Relaxed surfaces of Zr6AlTe2 (P-62m)

Miller indices refer to the conventional cell with roughly a = 7.6 Å, c = 4.0 Å. A slab's termination, or an adsorbate's site, needn't be the most stable one. Unless it was free, the lattice is the bulk crystal's, which may come from another functional.

A (10-10) slab (2 Al, 4 Te and 12 Zr atoms), relaxed in r2SCAN:
18
Lattice="3.9843 0 0 0 7.5967 0 0 0 26.9286" pbc="T T F"
Zr 0 6.047 7.824
Te 1.992 3.752 7.95
Zr 1.992 0.856 8.466
Al 0 0.07 10.134
Zr 0 3.06 10.2
Zr 1.992 5.781 10.174
Zr 1.992 0.936 11.785
Te 1.992 3.812 12.356
Zr 0 6.072 12.835
Zr 0 2.274 14.093
Te 1.992 0.013 14.573
Zr 1.992 4.735 15.143
Zr 0 6.859 16.729
Zr 1.992 1.982 16.755
Al 0 3.869 16.794
Zr 1.992 4.655 18.462
Te 1.992 7.55 18.978
Zr 0 2.249 19.104

A (11-20) slab (3 Al, 6 Te and 18 Zr atoms), relaxed in r2SCAN with the first 13 atoms held:
27
Lattice="3.9843 0 0 0 13.1579 0 0 0 27.5399" pbc="T T F"
Zr 0 6.579 11.298
Zr 0 2.675 12.133
Zr 0 10.483 12.133
Zr 1.992 0 12.443
Zr 1.992 4.973 13.46
Zr 1.992 8.185 13.46
Te 1.992 2.193 14.387
Al 0 6.579 14.387
Te 1.992 10.965 14.387
Zr 0 0 15.097
Zr 0 3.904 15.931
Zr 0 9.254 15.931
Zr 1.992 6.579 16.242
Zr 0 0 7.89
Zr 1.992 1.582 9.629
Zr 1.992 11.576 9.629
Te 1.992 4.442 10.492
Te 1.992 8.716 10.492
Al 0 0 10.612
Zr 1.992 1.606 17.241
Zr 1.992 11.552 17.241
Al 0 0 18.156
Te 1.992 4.425 18.237
Te 1.992 8.733 18.237
Zr 0 2.465 19.464
Zr 0 10.693 19.464
Zr 1.992 0 20.037

A (21-30) slab (5 Al, 10 Te and 30 Zr atoms), relaxed in r2SCAN with the first 25 atoms held:
45
Lattice="3.9843 0 0 0 20.099 0 0 0 30.0014" pbc="T T F"
Zr 1.992 8.58 11.806
Te 1.992 11.485 12.191
Zr 1.992 0.35 12.354
Zr 1.992 5.426 12.413
Zr 0 13.773 12.473
Zr 0 17.764 12.555
Al 0 7.178 13.02
Te 1.992 2.871 13.848
Zr 0 10.097 14.031
Zr 1.992 15.758 14.292
Te 1.992 18.663 14.677
Zr 1.992 7.529 14.841
Zr 1.992 12.604 14.899
Zr 0 0.852 14.96
Zr 0 4.843 15.042
Al 0 14.356 15.506
Te 1.992 10.05 16.335
Zr 0 17.275 16.517
Zr 1.992 2.838 16.779
Te 1.992 5.743 17.164
Zr 1.992 14.707 17.327
Zr 0 8.03 17.446
Zr 1.992 19.782 17.386
Zr 0 12.022 17.528
Al 0 1.436 17.993
Zr 0 19.543 7.884
Zr 1.992 1.342 9.286
Te 1.992 4.294 9.645
Zr 1.992 18.341 9.893
Zr 0 6.516 10.307
Al 0 20.08 10.555
Te 1.992 15.7 11.278
Zr 0 2.867 11.549
Te 1.992 17.181 18.87
Zr 0 4.314 18.978
Zr 1.992 9.993 19.253
Te 1.992 12.955 19.693
Zr 0 19.304 19.713
Zr 1.992 1.685 19.846
Zr 1.992 6.825 19.863
Al 0 8.578 20.453
Te 1.992 4.228 21.349
Zr 0 11.25 21.267
Zr 0 6.392 22.197
Zr 1.992 8.929 22.298

A (11-21) slab (4 Al, 8 Te and 24 Zr atoms), relaxed in r2SCAN with the first 18 atoms held:
36
Lattice="8.5782 0 0 -1.5131 8.4437 0 0 0 24.6546" pbc="T T F"
Zr 3.468 4.145 10.249
Al 5.214 6.232 10.282
Zr 1.368 1.635 10.795
Zr 6.832 0.416 10.985
Zr -0.796 6.798 10.985
Zr 6.582 3.698 11.399
Zr 2.479 7.131 11.399
Te 4.289 1.709 11.656
Te 0.925 4.523 11.656
Al 0 0 13.031
Zr 5.319 6.356 12.998
Zr 3.218 3.846 13.544
Zr 2.568 0.566 13.734
Zr 0.104 2.627 13.734
Zr 5.843 0.899 14.149
Zr -0.146 5.91 14.149
Te 6.14 3.92 14.405
Te 2.776 6.735 14.405
Al 3.37 4.027 7.345
Zr 1.69 2.02 7.796
Zr 5.96 4.721 8.174
Zr 3.596 6.7 8.174
Zr 6.562 7.843 8.317
Te 7.564 2.341 8.733
Te 0.97 7.858 8.733
Zr 4.69 1.531 8.818
Zr 0.679 4.887 8.818
Zr 7.052 8.428 15.748
Al 1.72 2.056 16.118
Zr 5.016 5.995 16.155
Zr 4.374 2.768 16.391
Zr 1.953 4.794 16.391
Zr 7.597 3.069 16.668
Zr 1.681 8.019 16.668
Te 6.037 0.448 17.254
Te -0.624 6.022 17.254
